Relaxed surfaces of MnY2O5 (C2/m)

Miller indices refer to the conventional cell with roughly a = 11.3 Å, b = 5.7 Å, c = 6.3 Å, beta = 84.6°. A slab's termination, or an adsorbate's site, needn't be the most stable one. Unless it was free, the lattice is the bulk crystal's, which may come from another functional.

A (001) slab (4 Mn, 20 O and 8 Y atoms, net moment 12 μB), relaxed in r2SCAN with the first 13 atoms held:
32
Lattice="5.7283 0 0 2.8642 5.6637 0 0 0 26.8178" pbc="T T F"
Y 5.728 2.046 11.08
O 1.442 0.3 11.331
O 4.287 0.3 11.331
Y 2.864 4.218 11.582
O 1.449 2.751 12.697
O 4.28 2.751 12.697
Y 2.864 0.992 12.857
O 2.864 4.554 13.96
O 5.728 4.713 14.089
Mn 4.296 3.432 14.486
Mn 7.16 3.432 14.486
O 2.864 2.152 14.884
O 5.728 2.311 15.012
O 2.864 3.815 7.673
O 5.728 3.948 7.809
Mn 4.279 2.869 8.337
Mn 7.178 2.869 8.337
O 2.864 1.629 8.627
O 5.728 1.681 8.755
Y 5.728 5.378 9.645
O 4.325 3.557 9.992
O 7.131 3.557 9.992
Y 2.864 0.229 16.16
O 4.323 4.137 16.246
O 7.134 4.137 16.246
Y 5.728 2.662 17.439
O 1.455 0.865 17.761
O 4.274 0.865 17.761
Y 2.864 4.751 17.799
O 4.221 3.363 18.929
O 7.236 3.363 18.929
Y 2.864 1.798 19.193

A (110) slab (8 Mn, 40 O and 16 Y atoms, net moment 24 μB), relaxed in r2SCAN:
64
Lattice="8.5825 0 0 0.0116 9.3416 0 0 0 25.5143" pbc="T T F"
O 5.639 8.737 7.365
O 7.358 5.729 7.78
Mn 6.566 7.408 7.943
O 3.933 3.09 8.398
Y 5.385 1.416 8.478
Y 0.88 6.19 8.528
O 8.105 8.065 8.553
O 6.991 2.719 8.93
O 2.517 7.531 8.954
O 5.9 6.948 9.59
O 1.608 2.045 9.655
Y 6.681 4.663 9.764
O 2.149 4.848 9.771
Mn 3.107 3.107 9.977
Y 2.349 0.005 10.08
O 6.542 0.225 10.089
O 4.064 1.415 10.274
O 8.346 6.235 10.408
Y 3.78 6.377 10.378
Mn 7.464 7.954 10.418
Y 8.182 1.773 10.496
O 4.651 4.27 10.775
O 0.368 8.913 11.05
O 7.821 3.709 11.429
O 3.59 8.298 11.52
O 2.53 3.262 11.905
Y 0.985 5.077 11.929
Y 5.293 0.394 11.986
O 6.841 7.914 12.106
O 3.12 5.752 12.409
O 7.447 1.096 12.612
Mn 4.03 4.053 12.574
O 4.959 2.412 12.902
Mn 8.388 8.797 12.94
O 0.715 7.098 13.105
O 5.576 4.936 13.408
Y 7.113 3.114 13.528
O 1.294 0.246 13.609
Y 2.85 7.773 13.585
O 0.245 4.551 13.995
O 4.597 9.141 14.085
O 3.467 3.937 14.465
O 7.766 8.58 14.739
Y 4.224 1.735 15.018
Mn 4.954 4.896 15.096
Y 0.055 6.473 15.136
O 4.071 6.614 15.106
O 8.341 2.093 15.24
O 5.863 3.283 15.426
Y 1.475 3.503 15.435
Mn 0.717 0.401 15.538
O 1.686 8.001 15.743
Y 5.737 8.186 15.75
O 2.216 1.463 15.859
O 6.517 5.902 15.925
O 5.415 0.789 16.585
O 1.318 5.318 16.56
Y 7.021 2.092 17.036
O 4.313 4.784 16.961
Y 2.955 6.659 16.986
O 8.473 0.418 17.116
Mn 5.851 5.442 17.571
O 5.06 7.121 17.734
O 6.778 4.112 18.149

A (112) slab (8 Mn, 40 O and 16 Y atoms, net moment 24 μB), relaxed in r2SCAN with the first 27 atoms held:
64
Lattice="6.3467 0 0 -0.6406 11.7846 0 0 0 26.4447" pbc="T T F"
O 3.109 2.464 11.214
O 4.647 7.097 11.409
O 5.964 0.489 11.578
O 0.444 5.687 11.609
O 1.855 10.337 11.967
Y 1.826 0.775 12.057
Y 2.178 4.287 12.179
Mn -0.052 7.467 12.267
Y 4.064 10.648 12.354
Y 5.056 2.375 12.477
O 4.387 4.598 12.567
O 5.798 9.248 12.925
O 0.919 2.662 12.956
O 1.595 7.838 13.125
O 3.774 0.686 13.32
Mn 1.24 9.626 13.636
O 5.694 6.781 13.951
O 0.886 11.414 14.147
O 2.202 4.806 14.315
O 3.029 10.004 14.346
O 5.081 2.87 14.705
Y 4.411 5.092 14.794
Y 4.763 8.604 14.917
Mn 3.173 0 15.004
Y 0.943 3.18 15.092
Y 1.295 6.692 15.214
O 0.625 8.915 15.304
O 3.025 11.232 8.007
Mn 2.916 0.918 8.488
O 2.42 2.749 8.521
O -0.174 9.797 8.605
O 2.736 7.887 8.858
O 4.446 1.565 9.123
O 5.658 6.018 9.219
Y 5.169 11.549 9.3
Y 4.882 8.161 9.38
Y 1.464 6.344 9.551
O 1.787 0.324 9.711
Mn 3.732 3.171 9.679
Y 1.808 9.733 9.661
O 3.194 4.94 10.172
O 4.02 10.033 10.306
O 5.395 3.575 10.417
O 0.585 8.08 10.611
Mn 5.039 5.348 10.88
O 2.653 1.758 15.684
O 3.555 6.935 15.7
O 4.843 0.354 15.854
O -0.014 5.008 16.118
Mn 4.443 2.069 16.419
O 1.937 11.11 16.636
O 3.98 3.888 16.862
O 4.87 9.032 17.064
O -0.099 2.563 17.155
O 1.428 7.259 17.36
Y 0.779 9.38 17.505
Mn 5.494 4.427 17.581
Y 1.626 1.019 17.687
Y 3.478 7.47 17.897
Y 3.981 10.951 17.885
O 3.798 1.387 18.04
O -0.233 11.256 18.412
O 4.952 5.708 18.517
O 2.711 9.381 18.691

A (310) slab (8 Mn, 40 O and 16 Y atoms, net moment 24 μB), relaxed in r2SCAN with the first 24 atoms held:
64
Lattice="6.3389 0 0 -0.5366 10.2772 0 0 0 27.7662" pbc="T T F"
O 2.096 4.981 11.895
Y 3.681 3.493 12.221
O 0.505 8.665 12.241
O 4.58 7.093 12.486
Y 2.181 7.153 12.578
Mn 4.997 8.93 12.676
Y 2.012 0.43 12.774
O 5.951 0.49 12.865
Y 0.511 4.09 13.131
O 3.151 9.196 13.11
O 2.096 2.602 13.456
O 0.505 6.243 13.831
O 4.723 4.618 13.935
Mn 4.997 6.536 14.247
O 5.272 8.453 14.559
O 3.151 6.829 14.663
O 2.096 0.192 15.038
O 0.505 3.876 15.384
Y 3.145 8.981 15.363
O 4.58 2.304 15.629
Y 2.181 2.364 15.72
Mn 4.997 4.141 15.818
Y 1.475 5.918 15.916
O 5.415 5.978 16.008
O 5.417 4.206 7.836
O 3.495 6.255 8.325
Mn 5.189 5.836 8.403
O 5.656 7.65 8.528
O 2.112 9.842 8.766
Y 3.605 8.38 9.11
O 1.111 3.203 9.217
O 5.14 1.616 9.338
Y 2.716 1.658 9.458
Mn 5.639 3.407 9.536
Y 2.033 5.164 9.683
O 6.012 5.307 9.907
O 3.736 3.745 9.962
Y 0.494 8.875 9.96
O 2.108 7.398 10.327
O 1.03 0.763 10.694
O 4.705 9.421 10.805
Mn 5.539 1.05 11.115
O 3.657 1.352 11.487
O 5.811 2.929 11.469
O 3.151 4.388 16.23
Y -0.011 9.556 16.306
O 1.54 8.088 16.621
O 0.536 1.456 17.019
O 4.169 10.172 17.041
Mn 5.028 1.784 17.419
O 5.29 3.716 17.744
O 3.138 2.042 17.788
O 1.612 5.623 18.119
Y 3.165 4.124 18.415
O -0.127 9.349 18.582
O 3.888 7.905 18.703
Mn 4.271 9.6 18.805
Y 1.61 7.882 18.979
Y 1.446 1.151 19.07
O 5.397 1.239 19.139
O 2.547 9.936 19.404
Y 0.232 4.851 19.53
O 1.661 3.289 19.769
O 0.626 6.624 20.399

A (310) slab (16 Mn, 80 O and 32 Y atoms, net moment 48 μB), relaxed in r2SCAN with the first 48 atoms held:
128
Lattice="6.3389 0 0 -1.0731 20.5544 0 0 0 27.9751" pbc="T T F"
O 2.096 4.981 12
O 1.56 15.258 12
Y 3.681 3.493 12.325
O 0.505 8.665 12.346
Y 3.145 13.77 12.325
O -0.032 18.942 12.346
O 4.58 7.093 12.591
O 4.043 17.371 12.591
Y 2.181 7.153 12.682
Y 1.644 17.43 12.682
Mn 4.997 8.93 12.78
Mn 4.461 19.208 12.78
Y 2.012 0.43 12.878
Y 1.475 10.708 12.878
O 5.951 0.49 12.969
O 5.415 10.767 12.969
Y 0.511 4.09 13.235
O 3.151 9.196 13.214
Y -0.025 14.368 13.235
O 2.615 19.473 13.214
O 2.096 2.602 13.56
O 1.56 12.88 13.56
O 0.505 6.243 13.935
O -0.032 16.52 13.935
O 4.723 4.618 14.04
O 4.187 14.896 14.04
Mn 4.997 6.536 14.351
Mn 4.461 16.813 14.351
O 5.272 8.453 14.663
O 4.735 18.73 14.663
O 3.151 6.829 14.768
O 2.615 17.106 14.768
O 2.096 0.192 15.142
O 1.56 10.469 15.142
O 0.505 3.876 15.489
Y 3.145 8.981 15.468
O -0.032 14.153 15.489
Y 2.608 19.258 15.468
O 4.58 2.304 15.733
O 4.043 12.581 15.733
Y 2.181 2.364 15.825
Y 1.644 12.641 15.825
Mn 4.997 4.141 15.923
Mn 4.461 14.418 15.923
Y 1.475 5.918 16.021
Y 0.939 16.196 16.021
O 5.415 5.978 16.112
O 4.878 16.255 16.112
O 5.812 5.723 6.733
O 4.869 14.485 7.942
Mn 5.32 6.192 8.147
O 3.597 6.286 8.377
O 2.96 16.539 8.436
O 5.646 7.882 8.528
Mn 4.652 16.127 8.505
O 5.118 17.93 8.628
O 2.097 9.874 8.884
O 1.563 20.113 8.86
O 1.145 3.205 9.192
Y 3.567 8.421 9.226
Y 3.065 18.674 9.224
O 0.57 13.493 9.321
O 5.134 1.571 9.45
O 4.601 11.896 9.448
O -0.274 5.328 9.456
Y 2.715 1.647 9.556
Mn 5.645 3.377 9.572
Y 2.177 11.97 9.559
Mn 5.098 13.698 9.633
Y 2.097 5.145 9.709
Y 1.494 15.461 9.79
O 3.775 3.759 9.998
O 5.468 15.587 10.009
Y 0.492 8.93 10.085
O 3.196 14.027 10.069
Y -0.052 19.167 10.071
O 2.079 7.392 10.395
O 1.565 17.677 10.43
O 1.031 0.775 10.8
O 0.495 11.061 10.81
O 4.7 9.422 10.911
O 4.165 19.695 10.915
Mn 5.533 1.067 11.239
Mn 4.994 11.343 11.221
O 3.648 1.36 11.589
O 3.118 11.628 11.591
O 5.269 13.207 11.577
O 5.8 2.91 11.691
O 2.616 14.661 16.337
O 3.134 4.434 16.393
Y -0.039 9.597 16.361
Y -0.543 19.818 16.411
O 1.51 8.117 16.676
O 1.021 18.342 16.724
O 0.534 1.41 17.097
O 4.191 10.277 17.097
O 0.026 11.756 17.126
O 3.635 20.376 17.139
Mn 4.993 1.734 17.506
Mn 4.51 12.124 17.514
O 5.277 3.616 17.747
O 4.76 14.015 17.845
O 3.153 1.995 17.898
O 2.63 12.347 17.907
O 1.039 15.874 18.216
O 3.915 8.062 18.344
O 1.459 5.814 18.464
Y 2.633 14.457 18.521
Y 3.119 4.154 18.735
O -0.057 9.36 18.69
O -0.654 19.55 18.676
Y 1.798 7.969 18.816
Mn 4.344 9.699 18.833
O 3.368 18.093 18.84
Mn 3.754 19.816 18.906
Y 1.456 1.085 19.146
Y 1.108 18.136 19.086
O 5.392 1.15 19.215
Y 0.952 11.474 19.167
O 4.915 11.545 19.244
Y -0.064 4.54 19.462
O 2.646 9.944 19.52
O 2.037 20.146 19.507
Y -0.3 15.137 19.682
O 1.482 3.141 19.857
O 1.149 13.57 19.883
O 4.397 4.993 20.138
O 0.183 16.86 20.559

A (112) slab (16 Mn, 80 O and 32 Y atoms, net moment 48 μB), relaxed in r2SCAN:
128
Lattice="11.802 0 0 0.689 12.6748 0 0 0 26.2491" pbc="T T F"
O 0.65 3.971 7.987
O 7.037 6.786 8.046
O 0.595 10.699 8.018
O 6.681 0.402 8.138
O 10.231 2.467 8.275
O 5.074 3.927 8.31
O 10.913 8.771 8.317
O 5.334 10.281 8.356
O 3.313 7.475 8.746
Mn 1.037 8.97 8.706
O 3.012 1.138 8.75
Y 8.589 1.179 8.844
Y 9.011 7.395 8.783
Y 5.162 1.81 8.942
Y 5.543 8.124 8.897
Mn 10.889 10.487 8.86
Mn 11.624 3.072 9.001
Y 3.562 5.225 9.016
Y 3.818 11.627 9.043
Y 6.934 4.847 9.221
O 9.539 11.601 9.22
O 9.081 5.367 9.329
Y 7.152 11.161 9.252
O 7.582 8.938 9.625
O 7.179 2.591 9.702
O 2.468 9.827 9.708
O 0.532 1.627 9.77
O 2.465 3.626 9.955
O 0.968 7.639 9.955
O 5.327 6.081 10.117
O 5.578 12.357 10.156
Mn 2.36 1.85 10.374
Mn 2.746 8.043 10.479
O 11.459 10.275 10.546
O 11.31 3.84 10.59
O 9.184 1.094 11.001
O 4.124 1.964 11.024
O 9.573 7.477 10.985
O 4.512 8.362 10.995
O 2.976 6.28 11.144
O 3.193 12.585 11.089
Y 9.659 5.248 11.439
O 7.754 11.008 11.437
O 7.429 4.659 11.466
Y 1.453 4.643 11.646
Y 1.751 10.981 11.664
Y 9.931 11.624 11.652
Mn 4.284 0.298 11.817
Y 7.638 2.45 11.825
Mn 4.742 6.668 11.797
Y 7.987 8.767 11.777
Y 11.468 8.174 11.942
Y 11.138 1.877 11.969
O 1.55 2.424 12.07
O 1.911 8.784 12.078
O 6.116 0.74 12.422
O 11.636 5.981 12.433
O 6.524 7.096 12.446
O 11.959 12.311 12.43
O 5.007 4.991 12.617
O 9.55 3.279 12.733
O 5.281 11.311 12.67
O 9.853 9.607 12.764
Mn 6.825 5.287 13.123
Mn 7.064 11.615 13.126
O 3.651 0.949 13.516
O 4.036 7.296 13.485
O 8.609 5.591 13.579
O 8.883 11.912 13.632
O 7.084 3.488 13.827
O 1.93 4.591 13.82
O 7.365 9.807 13.803
O 2.254 10.922 13.816
O 11.651 1.804 14.179
O 11.979 8.119 14.171
Y 2.063 2.351 14.28
Y 2.422 8.728 14.307
Y 5.563 1.778 14.424
Mn 8.916 3.93 14.432
Y 5.903 8.136 14.472
Mn 9.148 10.235 14.452
Y 3.959 5.279 14.597
Y 0.337 5.921 14.585
Y 12.437 12.26 14.603
O 6.136 5.894 14.812
Y 4.231 11.655 14.81
O 6.46 12.243 14.783
O 10.913 10.623 15.105
O 9.077 2.264 15.226
O 4.017 3.134 15.248
O 10.696 4.317 15.16
O 9.377 8.541 15.254
O 4.316 9.425 15.264
O 1.891 0.388 15.659
O 2.431 6.628 15.703
Mn 11.144 8.859 15.771
Mn 10.841 2.377 15.875
O 8.311 4.546 16.093
O 8.562 10.822 16.132
O 10.736 0.602 16.294
O 1.12 9.264 16.294
O 6.022 1.637 16.547
O 0.866 2.601 16.479
O 11.421 7.075 16.541
O 6.308 7.965 16.624
O 4.808 11.535 16.921
O 4.35 5.301 17.029
Y 6.738 5.742 16.997
Y 6.956 12.055 17.028
Mn 1.577 1.156 17.248
Y 10.072 5.276 17.206
Y 10.328 11.677 17.233
Y 8.039 2.417 17.307
Y 4.611 3.048 17.405
Mn 3.001 6.415 17.389
Y 8.347 8.779 17.352
O 10.189 3.089 17.499
Mn 1.05 7.932 17.543
O 10.577 9.428 17.503
Y 4.879 9.508 17.466
O 8.127 0.3 17.939
O 8.556 6.622 17.893
O 2.977 8.132 17.932
O 2.97 1.761 17.974
O 6.52 3.825 18.111
O 1.493 6.204 18.231
O 6.852 10.117 18.203
O 0.748 0.257 18.262
